Relaxed structures: P42/mnm TaO2(110) on P-31m Ta2N(11-2-1)

5 cells of TaO2(110) on 2 of Ta2N(11-2-1), with [1-1-2] along [1-100]; the film is strained by +1.3% and +1.0% in the plane and −0.4% along its normal. The learned potential PET-MAD placed the film on the substrate, for up to three pairs of terminations. DFT then relaxed up to 6 Å on each side of the interface, with the rest of the substrate held and the rest of the film rigid, and the same atoms of each slab alone.

The interface (30 N, 80 O and 100 Ta atoms), relaxed in r2SCAN+rVV10:
210
Lattice="5.7912 7.076 0 -8.6459 7.076 0 0 0 38.4" pbc="T T F"
N -8.105 6.639 6.774
N -0.886 6.639 6.774
Ta -0.874 0.719 7.585
N -1.111 2.861 7.564
N -4.446 7.608 7.564
N 2.772 7.608 7.564
Ta -2.301 7.795 7.585
N -2.539 9.937 7.564
Ta 0.98 3.062 7.709
Ta -4.233 5.516 7.715
Ta 2.986 5.516 7.715
Ta -0.448 10.138 7.709
Ta -1.321 5.008 7.86
Ta -6.593 7.394 7.862
Ta 0.626 7.394 7.862
Ta -2.748 12.085 7.86
Ta -3.207 2.632 8.006
Ta -4.634 9.708 8.006
N -4.729 3.873 8.912
N 2.489 3.873 8.912
Ta -6.257 5.123 9.809
Ta 0.961 5.123 9.809
Ta -0.989 2.77 9.874
Ta -4.336 7.503 9.876
Ta 2.882 7.503 9.876
Ta -2.417 9.846 9.874
N -1.17 4.912 10.025
N -6.47 7.255 10.025
N 0.749 7.255 10.025
N -2.597 11.988 10.025
Ta -3.284 4.662 10.228
Ta -8.615 7.052 10.218
Ta -1.396 7.052 10.218
Ta -6.651 9.376 10.228
Ta 0.567 9.376 10.228
Ta -4.711 11.738 10.228
N -1.426 1.172 11.221
N -2.853 8.248 11.221
Ta -2.898 2.372 12.19
Ta -0.968 4.73 12.19
Ta -6.256 7.089 12.19
Ta 0.963 7.089 12.19
Ta -4.325 9.448 12.19
Ta -2.395 11.806 12.19
N -3.106 4.511 12.393
N -6.47 9.229 12.367
N 0.768 9.217 12.435
N -4.534 11.593 12.369
Ta 1.976 4.296 12.529
Ta 0.552 11.349 12.547
Ta 0.041 1.933 12.57
Ta -3.299 6.651 12.566
Ta 3.918 6.656 12.562
Ta -1.365 8.999 12.559
N 0.503 5.51 13.525
N -0.945 12.568 13.512
Ta -2.878 4.342 14.514
Ta -6.272 9.059 14.476
Ta -4.325 11.433 14.488
Ta -2.406 13.772 14.538
Ta -0.951 6.715 14.578
Ta 0.943 9.002 14.611
N 0.25 1.745 14.737
N -3.106 6.496 14.702
Ta -5.258 6.246 14.804
Ta 1.998 6.306 14.848
N 4.142 6.502 14.775
N -1.168 8.813 14.769
Ta -1.872 1.565 14.918
Ta 0.096 3.899 14.86
Ta -3.282 8.642 14.901
Ta -1.402 10.958 14.873
N -4.816 9.836 15.799
N -3.364 2.794 15.903
Ta -4.873 4.004 16.732
Ta 2.411 3.971 16.8
Ta -3.017 6.341 16.797
Ta 0.481 1.563 16.902
N -5.089 6.1 16.913
N 2.216 6.131 16.921
N 0.312 3.713 17.037
Ta 4.264 6.285 16.971
N -1.185 10.804 16.981
Ta 0.184 5.865 17.08
Ta -5.339 8.195 17.069
Ta -3.344 10.648 17.123
Ta -1.823 3.712 17.191
Ta -1.391 12.89 17.21
Ta -1.046 8.781 17.419
Ta 2.306 8.501 17.469
O -8.576 7.056 18.334
O -2.604 7.383 18.578
O -0.071 7.235 18.671
O 3.385 7.077 18.802
O -5.065 7.582 18.951
Ta 0.611 3.526 19.141
Ta -1.549 5.778 19.288
O -0.774 9.61 19.379
O -0.96 12.437 19.366
Ta -5.125 10.722 19.497
Ta 1.047 10.699 19.452
Ta -6.863 7.542 19.602
O 1.913 8.847 19.56
Ta -2.177 10.892 19.678
Ta 1.549 6.775 19.833
Ta -2.191 3.207 19.881
O -3.46 5.117 20.024
O 2.06 4.914 20.054
O -6.558 9.435 20.12
O -0.656 1.83 20.156
O -3.659 9.364 20.241
O -3.819 12.164 20.189
Ta 4.681 7.047 20.399
Ta -3.714 7.474 20.427
O -0.634 4.479 20.453
O -7.933 6.967 21.216
O -1.993 6.982 21.173
O -5.463 7.187 21.247
O 0.501 7.044 21.343
O 2.99 7.102 21.311
O -2.245 10.744 21.743
O 0.593 10.656 21.698
O -2.354 3.38 22.019
O -5.156 10.678 22.05
O 0.589 3.469 22.207
Ta -2.434 7.095 23.138
Ta -3.959 3.485 23.227
Ta -8.256 7.083 23.192
Ta -5.054 7.078 23.19
Ta 3.555 7.078 23.239
Ta -3.544 10.633 23.244
Ta -0.832 10.69 23.237
Ta 2.105 3.454 23.302
Ta -0.917 3.586 23.337
O -3.726 5.468 23.294
O -6.624 5.61 23.307
Ta 0.53 7.058 23.252
O -6.65 8.535 23.337
O -0.847 8.589 23.307
O -0.89 1.604 23.428
O -0.881 5.604 23.382
O 1.952 5.606 23.378
O 1.951 8.543 23.375
O -3.82 8.713 23.41
O -3.791 12.57 23.417
O -2.318 3.552 24.763
O 0.57 3.552 24.763
O -5.189 10.628 24.763
O -2.301 10.628 24.763
O 0.586 10.628 24.763
O -8.084 7.091 25.278
O -5.197 7.091 25.278
O -2.309 7.091 25.278
O 0.578 7.091 25.278
O 3.465 7.091 25.278
Ta -6.639 7.089 26.709
Ta -3.751 7.09 26.709
Ta -0.864 7.089 26.709
Ta 2.023 7.09 26.709
Ta 4.911 7.089 26.709
O -0.875 2.032 26.828
Ta -2.317 3.551 26.786
Ta 0.57 3.551 26.786
O -3.763 5.072 26.831
O -0.876 5.072 26.831
O 2.012 5.072 26.831
O -6.634 9.108 26.828
O -3.746 9.108 26.828
O -0.859 9.108 26.828
O 2.029 9.108 26.828
Ta -5.188 10.627 26.786
Ta -2.301 10.627 26.786
Ta 0.587 10.627 26.786
O -3.747 12.148 26.831
O -0.86 12.148 26.831
O -8.085 7.093 28.235
O -5.198 7.093 28.235
O -2.31 7.093 28.235
O 0.577 7.093 28.235
O 3.465 7.093 28.235
O -2.314 3.546 28.909
O 0.573 3.546 28.909
O -5.185 10.622 28.909
O -2.298 10.622 28.909
O 0.59 10.622 28.909
Ta -8.071 7.086 30.084
Ta -5.184 7.086 30.084
Ta -2.296 7.086 30.084
Ta 0.591 7.086 30.084
Ta 3.479 7.086 30.084
Ta -3.755 3.544 30.386
Ta -0.868 3.544 30.386
Ta 2.02 3.544 30.386
Ta -3.739 10.62 30.386
Ta -0.851 10.62 30.386
O -0.874 1.434 30.512
O -6.636 5.657 30.497
O -3.748 5.657 30.497
O -0.861 5.657 30.497
O 2.027 5.657 30.497
O -6.632 8.51 30.512
O -3.745 8.51 30.512
O -0.858 8.51 30.512
O 2.03 8.51 30.512
O -3.732 12.733 30.497
O -2.312 3.558 31.622
O 0.575 3.558 31.622
O -5.183 10.634 31.622
O -2.296 10.634 31.622
O 0.592 10.634 31.622

The strained slab of P42/mnm TaO2(110) alone (80 O and 40 Ta atoms), relaxed in r2SCAN+rVV10:
120
Lattice="5.7912 7.076 0 -8.6459 7.076 0 0 0 26.88" pbc="T T F"
O -8.088 7.037 6.867
O -5.194 7.088 6.917
O 0.596 7.144 6.933
O 3.423 7.065 6.919
O -2.327 7.175 6.905
O -0.886 2.122 8.038
O -3.729 9.28 8.038
O -0.888 9.287 8.041
O -3.721 11.99 8.022
O -0.883 11.99 8.038
O -0.872 5.026 8.063
Ta -6.653 7.031 8.119
Ta -0.875 7.024 8.079
Ta 4.901 7.206 8.055
O 1.983 5.127 8.226
O -3.708 5.203 8.219
Ta 2.016 7.104 8.226
Ta -3.767 7.163 8.161
O -6.685 9.004 8.169
O 2.072 9.076 8.242
Ta 0.693 3.539 8.304
Ta -5.367 10.62 8.286
Ta 0.777 10.653 8.252
Ta -2.429 3.601 8.364
Ta -2.313 10.639 8.42
O -8.137 7.024 9.543
O -5.23 7.099 9.594
O 0.5 7.126 9.597
O 3.546 7.087 9.581
O -2.286 7.18 9.581
O 0.619 10.69 10.149
O 0.565 3.566 10.218
O -5.213 10.583 10.185
O -2.332 3.574 10.279
O -2.337 10.624 10.273
O -0.881 5.544 11.649
O -6.685 5.571 11.619
O 2.031 5.683 11.637
O -6.664 8.645 11.644
O -0.927 8.676 11.636
O -0.905 1.571 11.655
Ta -3.856 3.561 11.704
Ta -0.827 3.555 11.744
Ta 2.03 3.634 11.691
O -3.808 5.662 11.654
Ta -8.126 7.093 11.654
Ta -5.341 7.109 11.688
Ta -2.223 7.096 11.671
Ta 0.448 7.128 11.687
Ta 3.578 7.101 11.676
O -3.823 8.523 11.656
O 2.038 8.561 11.65
Ta -3.857 10.582 11.748
Ta -0.743 10.657 11.708
O -3.778 12.598 11.659
O -2.331 3.562 13.182
O 0.556 3.562 13.182
O -5.202 10.638 13.182
O -2.315 10.638 13.182
O 0.572 10.638 13.182
O -8.098 7.101 13.697
O -5.211 7.101 13.697
O -2.323 7.101 13.697
O 0.564 7.101 13.697
O 3.452 7.101 13.697
Ta -6.653 7.099 15.128
Ta -3.765 7.099 15.128
Ta -0.878 7.099 15.128
Ta 2.01 7.099 15.128
Ta 4.897 7.099 15.128
O -0.889 2.042 15.248
Ta -2.331 3.561 15.205
Ta 0.556 3.561 15.205
O -6.647 9.118 15.248
O -3.76 9.118 15.248
O -0.873 9.118 15.248
O 2.015 9.118 15.248
Ta -5.202 10.637 15.205
Ta -2.315 10.637 15.205
Ta 0.573 10.637 15.205
O -3.777 5.082 15.25
O -0.89 5.082 15.25
O 1.998 5.082 15.25
O -3.761 12.158 15.25
O -0.873 12.158 15.25
O -8.099 7.103 16.654
O -5.211 7.103 16.654
O -2.324 7.103 16.654
O 0.563 7.103 16.654
O 3.451 7.103 16.654
O -2.328 3.556 17.328
O 0.559 3.556 17.328
O -5.199 10.632 17.328
O -2.312 10.632 17.328
O 0.576 10.632 17.328
Ta -8.085 7.095 18.504
Ta -5.197 7.095 18.504
Ta -2.31 7.095 18.504
Ta 0.578 7.096 18.504
Ta 3.465 7.095 18.504
Ta -3.769 3.554 18.805
Ta -0.881 3.554 18.805
Ta 2.006 3.554 18.805
Ta -3.752 10.63 18.805
Ta -0.865 10.63 18.805
O -0.888 1.444 18.931
O -6.649 5.667 18.916
O -3.762 5.667 18.916
O -0.874 5.667 18.916
O 2.013 5.667 18.916
O -6.646 8.52 18.931
O -3.759 8.52 18.931
O -0.871 8.52 18.931
O 2.016 8.52 18.931
O -3.746 12.743 18.916
O -2.326 3.568 20.041
O 0.562 3.568 20.041
O -5.197 10.644 20.041
O -2.309 10.644 20.041
O 0.578 10.644 20.041

The interface (30 N, 80 O and 100 Ta atoms), relaxed in r2SCAN+rVV10:
210
Lattice="5.7912 7.076 0 -8.6459 7.076 0 0 0 38.4" pbc="T T F"
N -1.072 2.866 7.16
Ta 1.016 3.058 7.208
Ta -4.219 5.482 7.211
Ta 2.999 5.482 7.211
N -4.441 7.57 7.166
N 2.778 7.57 7.166
N -2.499 9.942 7.16
Ta -0.412 10.134 7.208
Ta -0.888 0.732 7.309
Ta -2.315 7.808 7.309
Ta -1.367 5.004 7.506
Ta -6.594 7.435 7.507
Ta 0.624 7.435 7.507
Ta -2.794 12.08 7.506
Ta -3.192 2.621 7.583
Ta -4.619 9.697 7.583
N -4.725 3.872 8.47
N 2.494 3.872 8.47
Ta -6.231 5.1 9.421
Ta 0.988 5.1 9.421
Ta -0.971 2.764 9.454
Ta -4.327 7.484 9.459
Ta 2.892 7.484 9.459
Ta -2.398 9.84 9.454
N -1.156 4.911 9.592
N -6.465 7.241 9.593
N 0.753 7.241 9.593
N -2.584 11.987 9.592
Ta -3.293 4.654 9.818
Ta -8.604 7.043 9.822
Ta -1.385 7.043 9.822
Ta -6.643 9.387 9.816
Ta 0.576 9.387 9.816
Ta -4.721 11.73 9.818
N -1.425 1.171 10.802
N -2.853 8.247 10.802
Ta -2.898 2.372 11.77
Ta -0.968 4.73 11.77
Ta -6.256 7.089 11.77
Ta 0.963 7.089 11.77
Ta -4.325 9.448 11.77
Ta -2.395 11.806 11.77
N -3.106 4.511 11.956
N -6.464 9.229 11.956
N 0.755 9.229 11.956
N -4.534 11.587 11.956
Ta 0.043 1.934 12.141
Ta -5.245 4.293 12.141
Ta 1.974 4.292 12.141
Ta -3.314 6.651 12.141
Ta 3.904 6.651 12.141
Ta -1.384 9.01 12.141
N -6.714 5.514 13.093
N 0.493 5.506 13.095
Ta -2.939 4.342 14.102
Ta -8.188 6.726 14.064
Ta -0.99 6.695 14.098
Ta -6.256 9.027 14.135
Ta 0.977 9.035 14.125
Ta -4.279 11.399 14.094
N 4.115 6.484 14.245
N 0.248 1.758 14.326
N -3.103 6.492 14.296
N -1.183 8.822 14.299
Ta 0.041 3.896 14.4
Ta 1.986 6.291 14.417
Ta -1.379 10.976 14.375
Ta -1.894 1.561 14.541
Ta -5.229 6.261 14.453
Ta -3.338 8.622 14.546
N -4.793 9.821 15.574
N 2.404 9.808 15.555
Ta 2.327 4.019 16.266
Ta 4.314 6.271 16.349
Ta -1.012 8.774 16.416
N 0.221 3.808 16.515
Ta -4.844 4.017 16.465
Ta -2.953 6.352 16.477
N -1.197 10.92 16.465
Ta 0.507 1.669 16.58
N 2.181 6.038 16.574
Ta -1.474 12.966 16.567
Ta -1.846 3.65 16.693
Ta 0.037 5.961 16.707
N -5.125 6.052 16.789
Ta -3.261 10.626 16.844
Ta 2.014 8.048 16.908
Ta -5.355 8.161 16.861
N -1.469 7.2 17.535
N -2.9 13.922 17.746
O 0.736 9.402 17.81
O -4.44 9.556 18.278
O -2.014 9.727 18.356
O 0.691 2.383 18.535
O -1.705 2.882 18.488
O -6.064 7.672 19.04
Ta 2.43 2.974 19.05
Ta -4.62 6.098 19.113
O 2.418 7.838 19.102
Ta -1.702 6.307 19.31
Ta 4.105 6.396 19.257
Ta -3.496 3.04 19.359
O 2.473 5.034 19.355
O -0.562 12.015 19.443
Ta -0.331 10.029 19.451
O -3.269 11.869 19.525
Ta -7.73 6.428 19.586
Ta 0.97 6.4 19.581
O -0.335 7.913 19.736
O -3.301 7.692 19.768
O -0.333 4.781 19.886
O -3.156 4.906 19.874
Ta -3.264 9.586 20.007
O -0.523 0.8 20.073
Ta -0.478 2.804 20.121
O -4.967 9.999 20.785
O 1.301 2.865 20.882
O 1.022 9.932 20.922
O -2.242 2.741 20.957
O -1.603 9.956 20.984
O -4.845 6.246 21.325
O 3.812 6.289 21.371
O -1.821 6.395 21.512
O 0.961 6.423 21.587
O -1.866 13.337 21.56
Ta 0.869 2.789 22.833
Ta -4.654 9.835 22.801
Ta -1.756 2.765 22.876
Ta 2.505 6.216 22.916
Ta -6.127 6.344 22.891
Ta -3.431 6.251 22.852
Ta 5.175 6.331 22.893
O -6.197 8.354 22.89
Ta -2.066 9.847 22.901
Ta 1.041 9.838 22.913
O -0.377 1.184 23.027
O -3.345 4.223 23.008
O 2.427 4.268 22.964
O -0.422 4.415 23.006
Ta -0.528 6.373 22.964
O -3.335 8.191 23.011
O -0.404 8.436 22.992
O 2.402 8.373 22.994
O -0.383 11.306 22.988
O -3.312 11.438 22.961
O -7.679 6.318 24.402
O -4.791 6.318 24.402
O -1.904 6.318 24.402
O 0.984 6.318 24.402
O 3.871 6.318 24.402
O -1.912 2.781 24.916
O 0.976 2.781 24.916
O -4.783 9.857 24.916
O -1.896 9.857 24.916
O 0.992 9.857 24.916
Ta -3.354 2.78 26.348
Ta -0.466 2.78 26.348
Ta -6.225 9.856 26.348
Ta -3.337 9.856 26.348
Ta -0.45 9.856 26.348
Ta -7.678 6.318 26.425
Ta -4.791 6.318 26.425
Ta -1.903 6.318 26.425
Ta 0.984 6.318 26.425
Ta 3.871 6.318 26.425
O -0.478 0.763 26.47
O -3.349 4.798 26.467
O -0.461 4.798 26.467
O 2.426 4.798 26.467
O -6.237 7.839 26.47
O -3.349 7.839 26.47
O -0.462 7.839 26.47
O 2.425 7.839 26.47
O -3.332 11.874 26.467
O -0.445 11.874 26.467
O -1.913 2.783 27.874
O 0.975 2.783 27.874
O -4.784 9.859 27.874
O -1.896 9.859 27.874
O 0.991 9.859 27.874
O -7.675 6.312 28.548
O -4.788 6.312 28.548
O -1.9 6.312 28.548
O 0.987 6.312 28.548
O 3.875 6.312 28.548
Ta -1.899 2.776 29.723
Ta 0.989 2.776 29.723
Ta -4.77 9.852 29.723
Ta -1.882 9.852 29.723
Ta 1.005 9.852 29.723
Ta -6.229 6.31 30.024
Ta -3.341 6.31 30.024
Ta -0.454 6.31 30.024
Ta 2.434 6.31 30.024
Ta -3.325 13.386 30.024
O -0.463 1.348 30.135
O -6.222 8.424 30.135
O -3.334 8.424 30.135
O -0.447 8.424 30.135
O 2.441 8.424 30.135
O -3.348 4.2 30.15
O -0.46 4.2 30.15
O 2.427 4.2 30.15
O -3.331 11.276 30.15
O -0.444 11.276 30.15
O -7.673 6.324 31.261
O -4.786 6.324 31.261
O -1.898 6.324 31.261
O 0.989 6.324 31.261
O 3.877 6.324 31.261
